Relaxed structures: Pnma SrCaSi(100) on Fm-3m ZrO2(110)

2 cells of SrCaSi(100) on 5 of ZrO2(110), with [010] along [001]; the film is strained by +3.5% and −1.4% in the plane and −0.5% along its normal. The learned potential PET-MAD placed the film on the substrate, for up to three pairs of terminations. DFT then relaxed up to 6 Å on each side of the interface, with the rest of the substrate held and the rest of the film rigid, and the same atoms of each slab alone.

The interface (24 Ca, 110 O, 24 Si, 24 Sr and 55 Zr atoms), relaxed in r2SCAN+rVV10:
237
Lattice="0 5.0807 0 -17.963 0 0 0 0 57.6" pbc="T T F"
O -16.166 1.227 7.295
O -12.574 1.227 7.295
O -8.981 1.227 7.295
O -5.389 1.227 7.295
O -1.796 1.227 7.295
O -16.167 3.863 7.295
O -12.575 3.863 7.295
O -8.982 3.863 7.295
O -5.389 3.863 7.295
O -1.797 3.863 7.295
Zr -14.37 5.079 7.559
Zr -10.777 5.079 7.559
Zr -7.184 5.079 7.559
Zr -3.592 5.079 7.559
Zr 0.001 5.079 7.559
Zr -16.165 2.539 8.949
Zr -12.572 2.539 8.949
Zr -8.98 2.539 8.949
Zr -5.387 2.539 8.949
Zr -1.795 2.539 8.949
O -14.37 1.272 9.132
O -10.777 1.272 9.132
O -7.184 1.272 9.132
O -3.592 1.272 9.132
O 0.001 1.272 9.132
O -14.369 3.796 9.131
O -10.776 3.796 9.131
O -7.184 3.796 9.131
O -3.591 3.796 9.131
O 0.002 3.796 9.131
O -16.166 1.271 10.925
O -12.573 1.271 10.925
O -8.981 1.271 10.925
O -5.388 1.271 10.925
O -1.795 1.271 10.925
O -16.166 3.819 10.926
O -12.574 3.819 10.926
O -8.981 3.819 10.926
O -5.389 3.819 10.926
O -1.796 3.819 10.926
Zr -14.371 0 10.999
Zr -10.778 0 10.999
Zr -7.185 0 10.999
Zr -3.593 0 10.999
Zr 0 0 10.999
O -14.37 1.27 12.714
O -10.778 1.27 12.714
O -7.185 1.27 12.714
O -3.593 1.27 12.714
O 0 1.27 12.714
Zr -16.167 2.54 12.714
Zr -12.574 2.54 12.714
Zr -8.982 2.54 12.714
Zr -5.389 2.54 12.714
Zr -1.796 2.54 12.714
O -14.37 3.811 12.714
O -10.778 3.811 12.714
O -7.185 3.811 12.714
O -3.593 3.811 12.714
O 0 3.811 12.714
Zr -14.37 0 14.51
Zr -10.778 0 14.51
Zr -7.185 0 14.51
Zr -3.593 0 14.51
Zr 0 0 14.51
O -16.167 1.27 14.51
O -12.574 1.27 14.51
O -8.982 1.27 14.51
O -5.389 1.27 14.51
O -1.796 1.27 14.51
O -16.167 3.811 14.51
O -12.574 3.811 14.51
O -8.982 3.811 14.51
O -5.389 3.811 14.51
O -1.796 3.811 14.51
O -14.37 1.27 16.307
O -10.778 1.27 16.307
O -7.185 1.27 16.307
O -3.593 1.27 16.307
O 0 1.27 16.307
Zr -16.167 2.54 16.307
Zr -12.574 2.54 16.307
Zr -8.982 2.54 16.307
Zr -5.389 2.54 16.307
Zr -1.796 2.54 16.307
O -14.37 3.811 16.307
O -10.778 3.811 16.307
O -7.185 3.811 16.307
O -3.593 3.811 16.307
O 0 3.811 16.307
Zr -14.37 0 18.103
Zr -10.778 0 18.103
Zr -7.185 0 18.103
Zr -3.593 0 18.103
Zr 0 0 18.103
O -16.167 1.27 18.103
O -12.574 1.27 18.103
O -8.982 1.27 18.103
O -5.389 1.27 18.103
O -1.796 1.27 18.103
O -16.167 3.811 18.103
O -12.574 3.811 18.103
O -8.982 3.811 18.103
O -5.389 3.811 18.103
O -1.796 3.811 18.103
O -14.37 1.27 19.899
O -10.778 1.27 19.899
O -7.185 1.27 19.899
O -3.593 1.27 19.899
O 0 1.27 19.899
Zr -16.167 2.54 19.899
Zr -12.574 2.54 19.899
Zr -8.982 2.54 19.899
Zr -5.389 2.54 19.899
Zr -1.796 2.54 19.899
O -14.37 3.811 19.899
O -10.778 3.811 19.899
O -7.185 3.811 19.899
O -3.593 3.811 19.899
O 0 3.811 19.899
Zr -7.186 0.009 21.632
Zr -3.595 0.005 21.603
Zr -17.93 0.033 21.666
Zr -10.787 0.032 21.73
Zr -14.382 0.052 21.655
O -5.399 1.418 21.662
O -1.768 1.405 21.678
O -16.215 1.492 21.719
O -16.136 4.023 21.697
O -8.977 3.986 21.676
O -5.405 3.966 21.662
O -1.78 3.958 21.666
O -9.017 1.443 21.754
O -12.532 1.497 21.76
O -12.594 4.031 21.771
O -3.603 1.188 23.369
O -3.592 3.698 23.38
O -14.466 1.126 23.466
O -7.134 1.138 23.461
O -0.011 1.158 23.542
Zr -1.766 2.522 23.496
O -10.689 3.664 23.549
O -7.175 3.681 23.491
O -0.001 3.697 23.491
Zr -8.967 2.478 23.618
Zr -5.376 2.497 23.559
O -14.414 3.662 23.641
O -10.784 1.147 23.683
Zr -16.208 2.51 23.697
Zr -12.556 2.56 23.686
Zr -3.615 5.053 24.972
Zr -7 5.026 25.104
Zr -14.41 0.015 25.157
O -5.313 1.244 25.244
O -1.92 1.306 25.215
O -5.302 3.833 25.244
O -1.87 3.849 25.217
Zr -0.149 5.044 25.246
O -12.478 4.043 25.314
O -16.197 1.313 25.419
O -8.775 1.276 25.368
O -12.91 1.452 25.377
O -8.828 3.817 25.418
O -16.31 3.899 25.447
Zr -10.502 5.005 25.365
Sr -2.675 2.554 27.179
Ca -8.543 2.517 27.349
Ca -16.715 2.561 27.296
Sr -12.277 2.626 27.303
Si -1.033 0.028 28.204
Si -10.409 0.076 28.234
Si -5.784 2.616 28.87
Si -14.615 2.649 29.173
Ca -4.251 0.063 29.381
Ca -13.203 0.098 29.599
Sr -7.714 0.05 30.239
Sr -16.641 0.07 30.399
Sr -1.834 2.617 30.843
Sr -10.904 2.622 30.864
Ca -5.494 2.62 31.851
Ca -14.459 2.631 32.039
Si -12.841 0.092 32.554
Si -3.86 0.092 32.554
Si -17.331 2.632 32.829
Si -8.35 2.632 32.829
Ca -9.934 0.075 33.505
Ca -0.953 0.075 33.505
Sr -15.364 0.081 34.536
Sr -6.383 0.081 34.536
Sr -12.112 2.615 34.862
Sr -3.13 2.615 34.862
Ca -17.54 2.622 35.891
Ca -8.559 2.622 35.891
Si -10.139 0.062 36.564
Si -1.158 0.062 36.564
Si -14.63 2.605 36.846
Si -5.648 2.605 36.846
Ca -13.049 0.083 37.518
Ca -4.068 0.083 37.518
Sr -16.6 0.076 38.547
Sr -7.619 0.076 38.547
Sr -10.873 2.621 38.873
Sr -1.892 2.621 38.873
Ca -14.425 2.618 39.907
Ca -5.443 2.618 39.907
Si -12.841 0.092 40.581
Si -3.86 0.092 40.581
Si -17.331 2.632 40.856
Si -8.35 2.632 40.856
Ca -9.934 0.075 41.532
Ca -0.953 0.075 41.532
Sr -15.364 0.081 42.564
Sr -6.383 0.081 42.564
Sr -12.112 2.615 42.89
Sr -3.13 2.615 42.89
Ca -17.54 2.622 43.918
Ca -8.559 2.622 43.918
Si -10.139 0.062 44.591
Si -1.158 0.062 44.591
Si -14.63 2.605 44.874
Si -5.648 2.605 44.874
Ca -13.048 0.066 45.475
Ca -4.067 0.066 45.475
Sr -16.582 0.071 46.575
Sr -7.601 0.071 46.575
Sr -10.873 2.608 46.932
Sr -1.892 2.608 46.932
Ca -14.319 2.608 47.914
Ca -5.338 2.608 47.914
Si -12.895 0.068 48.444
Si -3.913 0.068 48.444
Si -17.276 2.611 49.054
Si -8.294 2.611 49.054
Ca -10.223 0.071 49.602
Ca -1.241 0.071 49.602
Sr -15.478 0.065 50.289
Sr -6.496 0.065 50.289

The strained slab of Pnma SrCaSi(100) alone (24 Ca, 24 Si and 24 Sr atoms), relaxed in r2SCAN+rVV10:
72
Lattice="0 5.0807 0 -17.963 0 0 0 0 38.4" pbc="T T F"
Sr -12 2.632 7.606
Sr -3.018 2.632 7.606
Ca -17.256 2.631 8.26
Ca -8.275 2.631 8.259
Si -10.219 0.091 8.839
Si -1.238 0.091 8.84
Si -14.588 2.632 9.456
Si -5.606 2.632 9.456
Ca -13.174 0.091 9.969
Ca -4.193 0.091 9.969
Sr -7.649 0.09 10.95
Sr -16.631 0.091 10.95
Sr -10.921 2.627 11.337
Sr -1.939 2.627 11.337
Ca -14.461 2.633 12.415
Ca -5.479 2.633 12.415
Si -12.862 0.096 13.042
Si -3.881 0.096 13.042
Si -17.352 2.636 13.318
Si -8.37 2.636 13.318
Ca -9.955 0.079 13.993
Ca -0.974 0.079 13.993
Sr -15.385 0.085 15.025
Sr -6.403 0.085 15.025
Sr -12.132 2.619 15.351
Sr -3.151 2.619 15.351
Ca -17.561 2.625 16.379
Ca -8.579 2.625 16.379
Si -10.16 0.066 17.052
Si -1.178 0.066 17.052
Si -14.651 2.608 17.335
Si -5.669 2.608 17.335
Ca -13.07 0.087 18.007
Ca -4.088 0.087 18.007
Sr -16.621 0.08 19.035
Sr -7.639 0.08 19.035
Sr -10.894 2.624 19.362
Sr -1.913 2.624 19.362
Ca -14.446 2.621 20.395
Ca -5.464 2.621 20.395
Si -12.862 0.096 21.069
Si -3.881 0.096 21.069
Si -17.352 2.636 21.345
Si -8.37 2.636 21.345
Ca -9.955 0.079 22.02
Ca -0.974 0.079 22.02
Sr -15.385 0.085 23.052
Sr -6.403 0.085 23.052
Sr -12.132 2.619 23.378
Sr -3.151 2.619 23.378
Ca -17.561 2.625 24.407
Ca -8.579 2.625 24.407
Si -10.16 0.066 25.079
Si -1.178 0.066 25.079
Si -14.651 2.608 25.362
Si -5.669 2.608 25.362
Ca -13.069 0.07 25.963
Ca -4.088 0.07 25.963
Sr -16.603 0.074 27.063
Sr -7.621 0.074 27.063
Sr -10.894 2.612 27.42
Sr -1.913 2.612 27.42
Ca -14.34 2.612 28.403
Ca -5.359 2.612 28.403
Si -12.916 0.072 28.932
Si -3.934 0.072 28.932
Si -17.296 2.615 29.542
Si -8.315 2.615 29.542
Ca -10.244 0.074 30.091
Ca -1.262 0.074 30.091
Sr -15.498 0.069 30.778
Sr -6.517 0.069 30.778
